Relaxed structures from a DFT study of interstitial H in a stack of amorphous HfO2 between Pt(111) electrodes

They can include metastable forms and reference structures, such as a clean host or a free molecule. Learned potentials proposed many of the starting structures, and made any amorphous part.

A periodic cell (HHf46O92Pt75), relaxed in r2SCAN:
214
Lattice="10.0476 0 0 0.3865 10.0402 0 -0.5314 -0.224 28.2501" pbc="T T T"
Pt 9.016 7.308 0.038
Pt 7.048 9.313 0.031
Pt 9.779 9.925 0.01
Pt 4.562 1.18 0.131
Pt 5.376 3.787 0.106
Pt 6.246 6.417 0.085
Pt 3.55 5.842 0.15
Pt 8.935 1.487 2.233
Pt 7.025 3.522 2.249
Pt 9.753 4.162 2.165
Pt 6.228 0.841 2.279
Pt 1.542 2.097 2.318
Pt 7.794 6.155 2.278
Pt 0.454 6.801 2.341
Pt 5.84 8.154 2.251
Pt 8.528 8.847 2.291
Pt 3.466 0.084 2.357
Pt 4.234 2.794 2.394
Pt 2.35 4.791 2.359
Pt 5.051 5.475 2.409
Pt 3.123 7.498 2.36
Pt 1.18 9.46 2.365
Pt 7.787 0.358 4.533
Pt 5.856 2.369 4.513
Pt 8.567 3.072 4.478
Pt 6.636 5.045 4.538
Pt 5.452 9.71 4.51
Pt 0.39 1.073 4.579
Pt 3.089 1.719 4.589
Pt 1.164 3.789 4.573
Pt 3.864 4.425 4.627
Pt 9.319 5.728 4.593
Pt 4.663 7.079 4.61
Pt 7.385 7.705 4.556
Pt 10.055 8.394 4.642
Pt 1.928 6.438 4.695
Pt 2.675 9.064 4.657
Pt 4.708 1.238 6.724
Pt 5.492 3.927 6.736
Pt 1.952 0.638 6.846
Pt 7.416 1.933 6.754
Pt 2.716 3.333 6.816
Pt 8.166 4.646 6.825
Pt 6.224 6.62 6.82
Pt 4.296 8.65 6.838
Pt 7.038 9.303 6.793
Pt 9.324 -0.024 6.895
Pt 0.018 2.674 6.852
Pt 3.51 6.002 6.915
Pt 8.927 7.341 6.895
Pt 0.779 5.328 7.012
Pt 1.531 8.009 7.061
Pt 4.329 2.798 8.951
Pt 3.527 0.238 9.086
Pt 6.292 0.853 9.092
Pt 1.617 2.262 9.11
Pt 7.055 3.456 9.088
Pt 5.18 5.438 9.063
Pt 7.795 6.244 9.149
Pt 5.901 8.161 9.141
Pt 8.924 1.533 9.223
Pt 2.357 4.923 9.173
Pt 3.146 7.622 9.189
Pt 9.668 4.201 9.291
Pt 1.215 9.691 9.299
Pt 0.368 6.941 9.365
Pt 8.562 8.92 9.355
H 5.5 9.782 9.886
O 5.277 4.747 11.098
O 2.771 4.997 11.175
O 9.286 4.275 11.339
O 3.235 7.807 11.259
O 0.929 0.123 11.371
Hf 3.853 3.14 11.526
O 9.998 6.821 11.501
Hf 4.883 6.736 11.625
Hf 7.185 4.112 11.845
Hf 8.992 0.833 11.858
O 3.737 1.03 11.976
Hf 1.393 8.196 12.045
Hf 7.945 7.992 12.14
O 5.854 8.402 12.143
O 7.163 0.013 12.198
Hf 0.978 4.931 12.231
O 7.017 6.127 12.306
O 7.987 2.409 12.578
O 5.462 2.946 12.736
O 2.194 3.156 12.687
O 9.652 8.998 12.972
Hf 5.282 0.221 13.148
O 0.136 1.673 13.298
O 1.845 6.527 13.287
Hf 2.101 1.171 13.383
O 4.652 6.44 13.593
O 2.223 9.084 13.685
O 7.25 4.259 14.034
O 0.084 4.481 14.004
O 7.77 7.737 14.161
O 3.986 1.567 14.393
Hf 8.844 2.811 14.446
O 4.66 9.117 14.542
Hf 6.521 6.125 14.635
Hf 3.239 7.521 14.626
O 6.42 0.914 14.744
Hf 5.579 2.888 14.852
Hf 9.372 8.852 15.155
O 8.93 0.939 15.39
O 1.849 1.216 15.404
O 0.314 7.169 15.478
O 5.055 4.61 15.606
Hf 0.801 5.34 15.764
O 2.717 5.809 15.828
O 7.34 2.911 16.147
Hf 3.683 0.262 16.177
O 9.838 3.392 16.209
O 5.407 7.03 16.153
O 7.736 6.012 16.305
O 3.116 8.388 16.47
O 7.97 8.903 16.57
O 4.935 1.908 16.68
Hf 7.02 0.852 16.83
O 0.519 9.363 16.79
Hf 0.436 1.403 16.912
Hf 4.233 5.668 17.253
Hf 8.265 4.42 17.414
O 5.742 9.551 17.516
O 0.243 5.271 17.74
Hf 6.773 7.635 17.651
O 2.147 0.491 17.753
O 8.729 1.249 17.935
Hf 1.765 8.424 18.012
O 6.039 4.434 18.099
O 3.265 4.042 18.157
Hf 4.832 2.795 18.515
O 0.944 2.702 18.62
O 2.547 6.487 18.588
O 5.104 6.862 18.76
O 6.557 1.614 18.857
O 7.818 6.179 18.902
O 4.084 1.13 19.339
O 8.346 3.744 19.254
Hf 1.467 4.626 19.357
O 0.344 7.983 19.535
O 7.411 8.576 19.458
Hf 2.123 1.331 19.68
O 2.8 8.916 19.694
Hf 8.61 1.821 19.913
Hf 5.758 0.063 20.038
O 0.25 0.523 19.96
Hf 6.63 4.747 20.139
Hf 3.737 7.135 20.316
O 4.974 3.588 20.389
Hf 8.75 7.29 20.43
O 2.323 3.045 20.786
O 0.119 5.391 20.856
O 2.646 5.486 21.006
O 7.444 0.704 21.109
O 5.088 8.578 21.203
Hf 1.259 9.053 21.22
O 5.13 5.885 21.344
O 7.355 3.265 21.378
O 9.742 2.536 21.529
O 7.687 5.834 21.552
O 2.33 0.544 21.652
O 5.053 1.075 21.698
Hf 3.814 3.989 22.043
O 0.036 7.7 22.1
O 2.646 7.771 22.09
O 7.777 8.33 22.22
Hf 8.964 4.261 22.351
Hf 6.215 7.163 22.475
Hf 6.652 1.825 22.748
Hf 1.36 6.141 22.707
O 0.106 0.092 22.788
Hf 1.168 1.92 22.764
Hf 3.899 -0.134 22.886
O 0.966 4.084 23.055
O 5.505 3.571 23.255
O 3.015 2.589 23.351
O 3.049 5.257 23.713
O 9.404 5.772 23.676
Hf 9.181 8.858 23.741
O 5.179 8.305 23.82
O 8.057 3.176 23.921
O 7.814 0.615 23.966
O 5.172 0.921 24.098
O 6.316 6.044 24.116
O 2.503 0.026 24.361
O 0.896 7.565 24.594
O 0.702 2.309 24.774
Hf 2.309 3.797 24.931
Hf 6.158 4.284 25.089
O 8.068 7.757 25.155
Hf 8.892 1.734 25.349
O -0.343 -0.137 25.47
Hf 9.379 6.183 25.602
Hf 5.859 7.628 25.585
Hf 1.933 8.964 25.648
O 4.263 3.3 25.691
Hf 5.058 1.335 25.987
O 6.825 2.254 26.031
O 0.985 4.988 25.974
O 7.973 4.776 26.055
O 3.796 8.144 26.178
O 6.249 9.502 26.301
O 5.425 5.806 26.366
Pt -0.409 2.268 28.029
Pt 7.875 4.451 28.13
Pt 0.481 4.95 28.114
Pt 1.444 0.279 28.168
Pt 6.989 1.818 28.217
Pt 2.196 2.905 28.233
Pt 1.058 7.668 28.192
Pt 3.733 8.277 28.232

A periodic cell (HHf46O92Pt75), relaxed in r2SCAN:
214
Lattice="10.0476 0 0 0.3865 10.0402 0 -0.5314 -0.224 28.2501" pbc="T T T"
Pt 9.021 7.302 0.038
Pt 7.053 9.309 0.026
Pt 9.782 9.921 0.009
Pt 4.563 1.18 0.127
Pt 5.38 3.785 0.111
Pt 3.552 5.839 0.148
Pt 6.251 6.415 0.085
Pt 8.943 1.482 2.24
Pt 9.759 4.155 2.175
Pt 5.846 8.144 2.241
Pt 3.465 0.075 2.344
Pt 6.236 0.838 2.27
Pt 1.545 2.091 2.314
Pt 7.037 3.518 2.253
Pt 7.803 6.15 2.282
Pt 0.459 6.793 2.345
Pt 8.532 8.843 2.29
Pt 4.235 2.784 2.392
Pt 2.357 4.784 2.361
Pt 5.061 5.46 2.407
Pt 3.125 7.49 2.352
Pt 1.181 9.452 2.363
Pt 7.796 0.351 4.533
Pt 5.872 2.37 4.5
Pt 8.578 3.066 4.49
Pt 6.65 5.039 4.548
Pt 5.464 9.7 4.479
Pt 0.393 1.067 4.58
Pt 3.094 1.711 4.584
Pt 1.175 3.781 4.58
Pt 3.873 4.412 4.629
Pt 9.33 5.719 4.608
Pt 4.674 7.06 4.588
Pt 7.396 7.698 4.558
Pt 10.062 8.386 4.649
Pt 2.679 9.053 4.649
Pt 1.938 6.43 4.699
Pt 4.734 1.24 6.684
Pt 5.497 3.908 6.747
Pt 1.946 0.637 6.831
Pt 7.441 1.938 6.754
Pt 2.734 3.327 6.832
Pt 8.179 4.646 6.849
Pt 6.237 6.606 6.815
Pt 4.318 8.63 6.787
Pt 7.06 9.301 6.779
Pt 9.334 -0.029 6.915
Pt 0.034 2.673 6.868
Pt 3.521 5.996 6.914
Pt 8.941 7.337 6.907
Pt 0.801 5.326 7.029
Pt 1.541 8.008 7.072
Pt 3.598 0.199 8.972
Pt 4.345 2.754 8.976
Pt 5.201 5.452 9.044
Pt 6.268 0.815 9.059
Pt 1.637 2.268 9.116
Pt 7.057 3.442 9.103
Pt 5.9 8.227 9.114
Pt 8.923 1.528 9.247
Pt 2.36 4.95 9.202
Pt 7.801 6.277 9.17
Pt 3.176 7.651 9.189
Pt 9.672 4.216 9.296
Pt 1.239 9.712 9.327
Pt 0.387 6.978 9.383
Pt 8.544 8.933 9.391
H 3.605 0.451 11.092
O 5.316 4.798 11.082
O 2.826 5.109 11.231
O 3.264 7.887 11.27
O 0.986 0.168 11.437
O 9.304 4.28 11.356
Hf 3.872 3.293 11.482
O 10.014 6.83 11.531
Hf 4.885 6.768 11.597
Hf 7.212 4.121 11.83
Hf 9.007 0.844 11.865
O 3.775 0.931 11.945
Hf 7.998 7.973 12.12
Hf 1.415 8.212 12.064
O 5.893 8.408 12.093
O 7.21 -0.002 12.247
Hf 0.989 4.947 12.236
O 7.052 6.129 12.327
O 7.978 2.41 12.583
O 2.204 3.136 12.616
O 5.43 2.982 12.719
O 9.691 8.998 12.992
Hf 5.363 0.143 13.226
O 0.125 1.701 13.327
O 1.859 6.553 13.306
Hf 2.06 1.177 13.398
O 4.673 6.447 13.569
O 2.288 9.102 13.704
O 7.244 4.258 14.037
O 0.1 4.494 14.006
O 7.755 7.771 14.159
O 4.004 1.505 14.314
Hf 8.83 2.828 14.459
Hf 6.53 6.134 14.617
Hf 3.269 7.501 14.636
O 4.734 9.059 14.579
O 6.44 0.916 14.763
Hf 5.566 2.895 14.834
Hf 9.366 8.862 15.164
O 8.927 0.952 15.399
O 1.854 1.27 15.4
O 0.298 7.175 15.494
O 5.031 4.6 15.59
Hf 0.795 5.351 15.776
O 2.713 5.809 15.834
O 7.324 2.919 16.149
O 5.397 7.009 16.147
Hf 3.697 0.24 16.182
O 9.824 3.409 16.214
O 7.731 6.023 16.298
O 3.114 8.389 16.471
O 7.972 8.912 16.587
O 4.903 1.922 16.655
Hf 7.025 0.862 16.842
O 0.528 9.38 16.783
Hf 0.439 1.417 16.916
Hf 4.228 5.66 17.262
Hf 8.255 4.433 17.417
O 5.72 9.557 17.471
Hf 6.762 7.634 17.644
O 2.154 0.499 17.744
O 0.233 5.277 17.749
O 8.731 1.26 17.939
Hf 1.759 8.426 18.013
O 6.024 4.438 18.094
O 3.258 4.038 18.158
Hf 4.824 2.791 18.509
O 0.938 2.704 18.62
O 2.542 6.487 18.588
O 6.546 1.608 18.847
O 5.094 6.873 18.753
O 7.806 6.182 18.895
O 4.085 1.124 19.341
O 8.332 3.745 19.25
Hf 1.462 4.629 19.365
O 7.394 8.581 19.448
O 0.334 7.989 19.527
Hf 2.122 1.332 19.679
O 2.794 8.919 19.689
Hf 8.61 1.827 19.918
O 0.249 0.525 19.952
Hf 5.756 0.067 20.06
Hf 6.623 4.745 20.14
Hf 3.731 7.138 20.319
O 4.968 3.587 20.383
Hf 8.742 7.294 20.428
O 2.323 3.046 20.781
O 0.112 5.396 20.85
O 2.643 5.487 21.007
O 7.442 0.71 21.11
O 5.081 8.582 21.203
Hf 1.253 9.056 21.219
O 5.127 5.889 21.339
O 7.352 3.266 21.377
O 9.745 2.543 21.52
O 7.683 5.835 21.547
O 2.326 0.546 21.649
O 5.051 1.082 21.705
Hf 3.811 3.989 22.046
O 0.029 7.702 22.095
O 2.64 7.773 22.086
O 7.771 8.333 22.208
Hf 8.962 4.265 22.352
Hf 6.212 7.164 22.475
Hf 1.356 6.145 22.717
O 0.098 0.098 22.779
Hf 6.65 1.831 22.76
Hf 1.165 1.923 22.765
Hf 3.893 -0.128 22.894
O 0.964 4.086 23.049
O 3.012 2.588 23.348
O 5.505 3.576 23.255
O 3.048 5.256 23.711
O 9.401 5.774 23.674
Hf 9.178 8.86 23.741
O 5.177 8.309 23.818
O 8.069 3.171 23.913
O 7.807 0.613 23.968
O 5.165 0.926 24.102
O 6.313 6.047 24.114
O 2.491 0.026 24.356
O 0.898 7.565 24.586
O 0.703 2.309 24.773
Hf 2.307 3.795 24.935
Hf 6.152 4.289 25.098
O 8.068 7.757 25.146
Hf 8.892 1.734 25.352
O -0.342 -0.138 25.46
Hf 9.376 6.182 25.606
Hf 5.856 7.631 25.585
Hf 1.931 8.961 25.649
O 4.26 3.302 25.688
Hf 5.065 1.34 25.993
O 6.824 2.267 26.018
O 0.983 4.99 25.962
O 7.971 4.776 26.055
O 3.798 8.145 26.171
O 6.253 9.504 26.296
O 5.423 5.808 26.366
Pt -0.408 2.267 28.024
Pt 7.876 4.444 28.135
Pt 0.483 4.953 28.118
Pt 1.444 0.28 28.165
Pt 6.994 1.808 28.222
Pt 2.197 2.907 28.226
Pt 1.059 7.666 28.184
Pt 3.734 8.276 28.226

A periodic cell (HHf46O92Pt75), relaxed in r2SCAN:
214
Lattice="10.0476 0 0 0.3865 10.0402 0 -0.5314 -0.224 28.2501" pbc="T T T"
Pt 9.013 7.311 0.027
Pt 7.049 9.315 0.021
Pt 9.782 9.928 0.003
Pt 4.559 1.178 0.122
Pt 5.374 3.783 0.077
Pt 3.548 5.837 0.131
Pt 6.241 6.417 0.075
Pt 8.936 1.485 2.231
Pt 7.015 3.528 2.224
Pt 9.746 4.156 2.166
Pt 5.842 8.159 2.239
Pt 3.462 0.086 2.349
Pt 6.233 0.846 2.264
Pt 1.54 2.096 2.319
Pt 2.345 4.787 2.342
Pt 7.797 6.158 2.272
Pt 0.455 6.799 2.324
Pt 3.127 7.495 2.332
Pt 8.529 8.847 2.285
Pt 4.232 2.795 2.378
Pt 5.06 5.484 2.386
Pt 1.179 9.459 2.36
Pt 7.791 0.355 4.522
Pt 5.855 2.371 4.497
Pt 8.558 3.068 4.458
Pt 6.631 5.051 4.533
Pt 5.455 9.714 4.49
Pt 0.398 1.07 4.593
Pt 3.09 1.72 4.592
Pt 1.168 3.786 4.572
Pt 3.874 4.434 4.589
Pt 9.315 5.723 4.58
Pt 4.662 7.087 4.598
Pt 7.383 7.705 4.553
Pt 10.054 8.388 4.635
Pt 2.674 9.064 4.644
Pt 1.928 6.439 4.664
Pt 4.717 1.24 6.703
Pt 7.431 1.946 6.733
Pt 5.479 3.926 6.723
Pt 2.718 3.33 6.808
Pt 8.156 4.645 6.816
Pt 6.211 6.618 6.822
Pt 4.294 8.657 6.821
Pt 7.04 9.307 6.775
Pt 9.321 -0.024 6.895
Pt 1.951 0.655 6.872
Pt 0.025 2.678 6.86
Pt 3.502 6.003 6.88
Pt 8.922 7.342 6.89
Pt 0.769 5.34 6.976
Pt 1.534 8.019 7.039
Pt 4.329 2.78 8.937
Pt 3.595 0.216 9.063
Pt 6.253 0.823 9.059
Pt 7.02 3.447 9.086
Pt 2.357 4.944 9.112
Pt 5.164 5.446 9.064
Pt 7.763 6.274 9.145
Pt 5.879 8.234 9.123
Pt 8.886 1.526 9.218
Pt 1.593 2.291 9.159
Pt 3.155 7.643 9.176
Pt 9.623 4.233 9.253
Pt 0.353 6.965 9.342
Pt 1.216 9.7 9.285
Pt 8.523 8.931 9.354
H 1.518 2.33 10.701
O 5.237 4.742 11.114
O 2.689 4.924 11.115
O 0.905 0.073 11.35
O 9.274 4.282 11.312
O 3.225 7.764 11.252
Hf 3.83 3.125 11.525
O 9.991 6.819 11.498
Hf 4.908 6.749 11.603
Hf 7.171 4.1 11.827
Hf 8.994 0.824 11.851
O 3.715 1.018 11.967
Hf 1.393 8.178 12.049
Hf 7.955 7.986 12.134
O 5.867 8.418 12.089
O 7.175 0.015 12.203
Hf 0.954 4.934 12.231
O 7.022 6.122 12.283
O 8.002 2.414 12.562
O 5.463 2.898 12.712
O 2.239 3.186 12.781
O 9.654 8.988 12.976
Hf 5.286 0.232 13.128
O 0.149 1.676 13.278
O 1.846 6.507 13.289
Hf 2.108 1.171 13.404
O 4.663 6.451 13.571
O 2.227 9.075 13.682
O 7.227 4.248 14.017
O 0.051 4.482 13.997
O 7.758 7.733 14.15
O 3.994 1.554 14.393
Hf 8.835 2.805 14.438
O 4.673 9.114 14.523
Hf 6.516 6.118 14.626
Hf 3.253 7.516 14.619
O 6.429 0.92 14.731
Hf 5.576 2.884 14.84
Hf 9.37 8.845 15.15
O 8.937 0.935 15.378
O 1.856 1.211 15.408
O 0.299 7.156 15.473
O 5.05 4.607 15.594
Hf 0.804 5.332 15.75
O 2.719 5.811 15.822
O 7.344 2.913 16.136
O 5.4 7.027 16.14
Hf 3.7 0.248 16.175
O 9.844 3.384 16.199
O 7.728 6.009 16.296
O 3.12 8.386 16.459
O 7.967 8.902 16.563
O 4.942 1.909 16.673
Hf 7.022 0.853 16.819
O 0.521 9.357 16.78
Hf 0.438 1.399 16.907
Hf 4.231 5.661 17.246
Hf 8.27 4.42 17.405
O 5.736 9.549 17.49
Hf 6.771 7.629 17.639
O 2.149 0.484 17.749
O 0.245 5.266 17.727
O 8.729 1.245 17.925
Hf 1.768 8.421 18.003
O 3.265 4.036 18.149
O 6.037 4.431 18.09
Hf 4.834 2.792 18.508
O 0.943 2.698 18.615
O 2.549 6.483 18.58
O 5.104 6.861 18.749
O 6.558 1.608 18.848
O 7.82 6.178 18.89
O 8.345 3.741 19.244
O 4.087 1.124 19.332
Hf 1.468 4.622 19.349
O 7.407 8.575 19.445
O 0.345 7.982 19.524
Hf 2.125 1.327 19.673
O 2.8 8.912 19.687
Hf 8.612 1.82 19.904
Hf 5.762 0.062 20.038
O 0.251 0.521 19.952
Hf 6.631 4.745 20.129
Hf 3.738 7.132 20.308
O 4.976 3.585 20.382
Hf 8.751 7.29 20.418
O 2.325 3.042 20.779
O 0.12 5.389 20.844
O 2.648 5.483 20.998
O 7.447 0.704 21.102
O 5.089 8.577 21.195
Hf 1.26 9.05 21.212
O 5.132 5.884 21.334
O 7.356 3.266 21.37
O 9.743 2.535 21.52
O 7.689 5.834 21.54
O 2.332 0.542 21.644
O 5.055 1.075 21.693
Hf 3.816 3.987 22.036
O 0.036 7.698 22.089
O 2.647 7.768 22.082
O 7.778 8.331 22.209
Hf 8.966 4.262 22.341
Hf 6.218 7.162 22.463
Hf 6.655 1.827 22.742
Hf 1.362 6.14 22.699
O 0.108 0.092 22.779
Hf 1.171 1.92 22.755
Hf 3.901 -0.134 22.879
O 0.968 4.083 23.045
O 5.507 3.571 23.248
O 3.017 2.588 23.345
O 3.051 5.256 23.704
O 9.406 5.773 23.665
Hf 9.183 8.859 23.73
O 5.182 8.305 23.81
O 8.061 3.178 23.912
O 7.817 0.616 23.957
O 5.174 0.921 24.091
O 6.323 6.044 24.104
O 2.503 0.026 24.352
O 0.899 7.567 24.582
O 0.705 2.309 24.765
Hf 2.31 3.797 24.923
Hf 6.165 4.285 25.081
O 8.071 7.759 25.145
Hf 8.895 1.734 25.34
O -0.34 -0.137 25.462
Hf 9.384 6.183 25.592
Hf 5.867 7.63 25.573
Hf 1.935 8.963 25.638
O 4.27 3.305 25.689
Hf 5.063 1.337 25.979
O 6.83 2.255 26.017
O 7.98 4.776 26.049
O 0.986 4.989 25.956
O 3.801 8.148 26.165
O 6.253 9.503 26.292
O 5.435 5.81 26.354
Pt -0.411 2.271 28.023
Pt 7.873 4.452 28.122
Pt 0.481 4.954 28.11
Pt 1.443 0.282 28.162
Pt 6.989 1.815 28.208
Pt 2.192 2.905 28.218
Pt 1.054 7.67 28.175
Pt 3.731 8.275 28.218

A periodic cell (HHf46O92Pt75), relaxed in r2SCAN:
214
Lattice="10.0476 0 0 0.3865 10.0402 0 -0.5314 -0.224 28.2501" pbc="T T T"
Pt 9.004 7.303 0.027
Pt 7.035 9.307 0.018
Pt 9.766 9.92 -0.001
Pt 4.544 1.175 0.11
Pt 5.354 3.78 0.073
Pt 3.534 5.839 0.136
Pt 6.232 6.412 0.074
Pt 8.925 1.477 2.229
Pt 7.011 3.523 2.212
Pt 9.741 4.151 2.172
Pt 5.83 8.149 2.235
Pt 3.454 0.078 2.337
Pt 6.22 0.84 2.255
Pt 1.529 2.09 2.314
Pt 7.787 6.152 2.269
Pt 0.445 6.793 2.329
Pt 3.112 7.49 2.342
Pt 8.518 8.841 2.28
Pt 4.22 2.787 2.372
Pt 2.336 4.78 2.353
Pt 5.044 5.467 2.387
Pt 1.169 9.455 2.353
Pt 7.78 0.349 4.515
Pt 5.853 2.368 4.483
Pt 8.548 3.063 4.46
Pt 6.632 5.041 4.525
Pt 7.38 7.697 4.546
Pt 5.447 9.704 4.48
Pt 0.384 1.069 4.581
Pt 3.085 1.715 4.576
Pt 1.155 3.777 4.581
Pt 3.863 4.421 4.602
Pt 9.314 5.718 4.587
Pt 4.662 7.067 4.588
Pt 10.051 8.384 4.63
Pt 2.671 9.056 4.637
Pt 1.925 6.429 4.68
Pt 4.711 1.23 6.69
Pt 7.426 1.934 6.729
Pt 5.486 3.914 6.718
Pt 1.954 0.631 6.837
Pt 2.727 3.322 6.809
Pt 8.162 4.631 6.822
Pt 6.214 6.606 6.81
Pt 4.294 8.641 6.806
Pt 7.037 9.296 6.764
Pt 9.317 -0.036 6.882
Pt 0.029 2.666 6.868
Pt 3.506 5.995 6.896
Pt 8.918 7.325 6.887
Pt 0.777 5.321 7.002
Pt 1.528 8.003 7.039
Pt 4.357 2.773 8.939
Pt 6.265 0.8 9.048
Pt 3.607 0.182 9.061
Pt 1.59 2.25 9.133
Pt 7.035 3.429 9.091
Pt 5.167 5.429 9.052
Pt 7.759 6.241 9.142
Pt 5.879 8.211 9.109
Pt 8.891 1.509 9.217
Pt 2.355 4.919 9.15
Pt 3.152 7.622 9.171
Pt 9.649 4.185 9.28
Pt 0.341 6.913 9.348
Pt 8.515 8.902 9.346
Pt 1.162 9.631 9.271
H 2.579 1.27 10.046
O 5.271 4.755 11.093
O 2.756 4.986 11.153
O 3.226 7.797 11.244
O 0.899 0.089 11.339
O 9.283 4.281 11.329
Hf 3.855 3.155 11.524
O 9.993 6.822 11.494
Hf 4.888 6.748 11.605
Hf 7.185 4.116 11.837
Hf 8.994 0.833 11.853
O 3.741 1.039 11.992
Hf 1.391 8.191 12.042
Hf 7.95 7.992 12.132
O 5.86 8.415 12.091
O 7.17 0.017 12.195
Hf 0.977 4.931 12.225
O 7.019 6.131 12.298
O 7.993 2.415 12.571
O 5.464 2.955 12.731
O 2.212 3.172 12.709
O 9.652 8.994 12.972
Hf 5.29 0.223 13.139
O 0.148 1.676 13.284
O 1.848 6.521 13.283
Hf 2.113 1.183 13.4
O 4.659 6.456 13.575
O 2.229 9.089 13.674
O 7.254 4.263 14.028
O 0.082 4.483 13.997
O 7.756 7.749 14.153
O 3.997 1.568 14.401
Hf 8.848 2.813 14.439
O 4.67 9.118 14.53
Hf 6.52 6.128 14.626
Hf 3.245 7.525 14.617
O 6.43 0.92 14.736
Hf 5.585 2.892 14.848
Hf 9.372 8.855 15.149
O 8.939 0.943 15.382
O 1.857 1.226 15.406
O 0.308 7.168 15.468
O 5.058 4.616 15.595
Hf 0.806 5.343 15.754
O 2.722 5.816 15.821
O 7.348 2.917 16.141
O 5.408 7.034 16.144
Hf 3.701 0.259 16.178
O 9.845 3.396 16.203
O 7.736 6.019 16.297
O 3.121 8.392 16.46
O 7.974 8.908 16.567
O 4.948 1.914 16.678
Hf 7.026 0.858 16.823
O 0.526 9.366 16.78
Hf 0.442 1.407 16.908
Hf 4.236 5.671 17.246
Hf 8.272 4.427 17.407
O 5.741 9.555 17.496
Hf 6.777 7.635 17.641
O 2.153 0.492 17.748
O 0.248 5.276 17.731
O 8.734 1.252 17.929
Hf 1.771 8.428 18.005
O 3.27 4.045 18.15
O 6.042 4.438 18.092
Hf 4.837 2.8 18.511
O 0.949 2.705 18.615
O 2.553 6.49 18.581
O 5.108 6.867 18.751
O 6.562 1.616 18.851
O 7.824 6.183 18.892
O 8.35 3.747 19.245
O 4.09 1.131 19.332
Hf 1.472 4.63 19.35
O 7.413 8.58 19.447
O 0.348 7.988 19.525
Hf 2.129 1.334 19.674
O 2.805 8.918 19.688
Hf 8.616 1.825 19.907
Hf 5.765 0.067 20.035
O 0.256 0.526 19.952
Hf 6.636 4.75 20.131
Hf 3.743 7.138 20.309
O 4.981 3.591 20.385
Hf 8.755 7.295 20.42
O 2.33 3.049 20.779
O 0.125 5.394 20.847
O 2.652 5.49 21
O 7.451 0.708 21.103
O 5.094 8.581 21.195
Hf 1.264 9.056 21.212
O 5.136 5.889 21.335
O 7.361 3.269 21.371
O -0.299 2.54 21.522
O 7.694 5.838 21.542
O 2.335 0.547 21.644
O 5.058 1.078 21.691
Hf 3.819 3.993 22.038
O 0.04 7.703 22.09
O 2.652 7.775 22.083
O 7.782 8.334 22.209
Hf 8.97 4.265 22.343
Hf 6.222 7.164 22.466
Hf 6.658 1.829 22.742
Hf 1.366 6.146 22.702
O 0.112 0.096 22.78
Hf 1.174 1.923 22.758
Hf 3.904 -0.135 22.877
O 0.972 4.088 23.048
O 5.51 3.573 23.25
O 3.02 2.593 23.347
O 3.055 5.261 23.706
O 9.408 5.776 23.667
Hf 9.186 8.861 23.732
O 5.183 8.305 23.81
O 8.064 3.18 23.913
O 7.819 0.618 23.957
O 5.177 0.921 24.087
O 6.327 6.045 24.106
O 2.51 0.03 24.353
O 0.902 7.569 24.582
O 0.707 2.312 24.767
Hf 2.31 3.802 24.925
Hf 6.167 4.285 25.082
O 8.073 7.761 25.144
Hf 8.896 1.736 25.341
O -0.338 -0.134 25.46
Hf 9.384 6.185 25.594
Hf 5.867 7.628 25.573
Hf 1.938 8.966 25.637
O 4.271 3.307 25.693
Hf 5.06 1.335 25.974
O 6.827 2.255 26.015
O 0.986 4.99 25.958
O 7.981 4.776 26.053
O 3.798 8.141 26.165
O 6.25 9.502 26.288
O 5.43 5.808 26.353
Pt -0.426 2.266 28.026
Pt 7.856 4.445 28.125
Pt 0.466 4.953 28.117
Pt 1.428 0.276 28.157
Pt 6.972 1.809 28.203
Pt 2.174 2.901 28.218
Pt 1.044 7.665 28.172
Pt 3.72 8.272 28.217
